Relaxed structures from a DFT study of Cl on C's site next to N on C's site in SiC (P63mc); 4H polytype, on the C site with 4 Si at 1.88 to 1.90 Å

They can include metastable forms, forms that only their symmetry keeps from distorting, and reference structures, such as a clean host or a free molecule. Many lattices were held, and may come from another functional. Learned potentials proposed many of the starting structures, and made any amorphous part.

A supercell with the defect (78 C, 1 Cl, 1 N and 80 Si atoms), relaxed in r2SCAN:
160
Lattice="-6.1558 10.6622 0 7.6948 -2.6655 -10.0772 -12.3116 -5.3311 0" pbc="T T T"
Si -3.031 -5.359 -10.074
Si 1.547 -2.576 -10.072
Si 4.652 -2.619 -10.075
Si -10.731 2.646 -10.067
Si 4.611 2.643 -10.076
Si 3.02 5.247 -10.069
Si 0.006 5.326 -10.07
Si 0.013 0.062 -10.035
Si 1.503 2.595 -10.032
Si -3.068 5.646 -9.988
Si -7.706 2.414 -9.904
Si -5.375 2.475 -9.935
Si -0.949 2.331 -9.827
C -6.15 -5.331 -8.191
C -3.076 -5.334 -8.191
C -7.69 -2.672 -8.186
C -4.614 -2.662 -8.195
C -1.548 -2.66 -8.198
C 1.542 -2.656 -8.186
C 4.617 -2.657 -8.188
C -9.26 -0.011 -8.174
C -6.179 -0.006 -8.189
C -3.095 0.019 -8.202
C 3.079 0.001 -8.184
C -10.792 2.656 -8.181
C -4.691 2.687 -8.194
C -6.166 5.317 -8.241
C -0.008 5.323 -8.182
C -3.086 5.353 -8.18
C 0.004 -0.046 -8.149
C -7.786 2.631 -8.058
C -1.578 2.687 -8.126
C 1.577 2.671 -8.143
Si -4.617 -6.228 -7.569
Si -6.153 -3.55 -7.574
Si -3.079 -3.552 -7.576
Si -0.009 -3.547 -7.579
Si -7.715 -0.895 -7.557
Si -4.628 -0.879 -7.574
Si -1.543 -0.884 -7.557
Si 4.616 -0.882 -7.563
Si -3.119 1.8 -7.586
Si 0.014 1.76 -7.611
Si -7.712 4.429 -7.562
Si -4.642 4.447 -7.571
Si -0.014 7.103 -7.554
Si 1.538 -0.889 -7.533
Si -9.296 1.751 -7.502
Si -6.21 1.767 -7.514
Si 3.086 1.778 -7.539
Si -1.544 4.445 -7.547
Si 1.537 4.423 -7.534
Si -3.083 7.139 -7.541
C -7.695 -6.227 -5.668
C -6.155 -3.547 -5.678
C -3.078 -3.549 -5.679
C -7.704 -0.875 -5.665
C -4.622 -0.872 -5.676
C -1.544 -0.88 -5.662
C -12.324 1.772 -5.661
C -3.093 1.785 -5.682
C 0.005 1.771 -5.665
C -10.768 4.438 -5.676
C -7.685 4.442 -5.672
C -4.621 4.448 -5.679
C -1.546 4.449 -5.658
C -6.16 7.107 -5.682
C -3.086 7.11 -5.66
C -9.225 -3.562 -5.643
C -10.782 -0.896 -5.64
C 1.553 -0.886 -5.635
C -9.265 1.765 -5.621
C -6.167 1.775 -5.637
Si -6.159 -5.337 -5.092
Si -1.537 -2.656 -5.055
Si -7.696 -2.647 -5.06
Si -4.616 -2.642 -5.088
Si -1.534 2.66 -5.057
Si -9.218 5.327 -5.081
Si -9.217 -5.332 -5.013
Si -9.248 -0.005 -5.017
Si -6.162 0.008 -5.036
Si -3.077 0.014 -5.05
Si 0.008 0.011 -5.033
Si 1.533 2.65 -5.031
Si -10.792 2.662 -5.03
Si -7.709 2.662 -5.033
Si -4.618 2.669 -5.045
Si -6.153 5.334 -5.043
Si -3.083 5.33 -5.037
Si -0.006 5.326 -5.029
Si -4.624 7.996 -5.035
Si -1.545 7.99 -5.037
C -7.684 -2.618 -3.182
C -4.611 -2.636 -3.178
C -6.147 0.023 -3.152
C -3.067 0.011 -3.155
C -13.861 2.658 -3.154
C -7.701 2.678 -3.152
C -4.608 2.674 -3.165
C -1.531 2.664 -3.158
C -12.308 5.332 -3.196
C -9.219 5.331 -3.18
C -6.158 5.329 -3.16
C -3.082 5.328 -3.151
C -7.69 8.003 -3.166
C -4.624 7.986 -3.153
C -9.179 -5.328 -3.102
C -10.758 -2.678 -3.135
C -12.31 -0.005 -3.143
C -9.234 0.011 -3.135
C 0.026 -0.001 -3.134
C -10.793 2.675 -3.148
Si -10.762 6.232 -2.805
Si -7.635 -4.366 -2.566
Si -10.729 -4.456 -2.486
Si -12.299 -1.787 -2.518
Si -9.234 -1.762 -2.525
Si -3.056 -1.759 -2.536
Si -6.15 -1.737 -2.537
Si -13.852 0.874 -2.516
Si -10.779 0.895 -2.513
Si -7.693 0.906 -2.504
Si -4.603 0.908 -2.524
Si -1.513 0.893 -2.521
Si -15.4 3.531 -2.507
Si -9.246 3.549 -2.522
Si -12.335 3.553 -2.526
Si -6.147 3.55 -2.522
Si -3.069 3.552 -2.521
Si -7.681 6.231 -2.524
Si -4.622 6.205 -2.499
Si -6.15 8.882 -2.516
N -13.499 6.542 -0.863
C -9.272 3.516 -0.661
C -7.654 6.264 -0.659
C -10.669 -4.493 -0.584
C -12.272 -1.8 -0.623
C -9.208 -1.765 -0.635
C -6.13 -1.67 -0.636
C -13.847 0.84 -0.624
C -10.784 0.91 -0.623
C -7.688 0.919 -0.616
C -4.584 0.912 -0.627
C -1.492 0.893 -0.624
C -15.473 3.403 -0.633
C -6.119 3.517 -0.649
C -3.052 3.542 -0.624
C -12.395 3.569 -0.647
Cl -10.731 6.232 -0.622
C -4.637 6.154 -0.609
C -9.207 8.924 -0.631
C -6.164 8.873 -0.621
Si -7.642 -2.588 -0.053
Si -13.823 -2.663 -0.002
Si -12.298 -0.016 -0.006
Si -9.228 0.031 -0.007
Si -13.9 2.601 -0.009
Si -10.812 2.706 -0.011
Si -4.595 2.674 -0.002
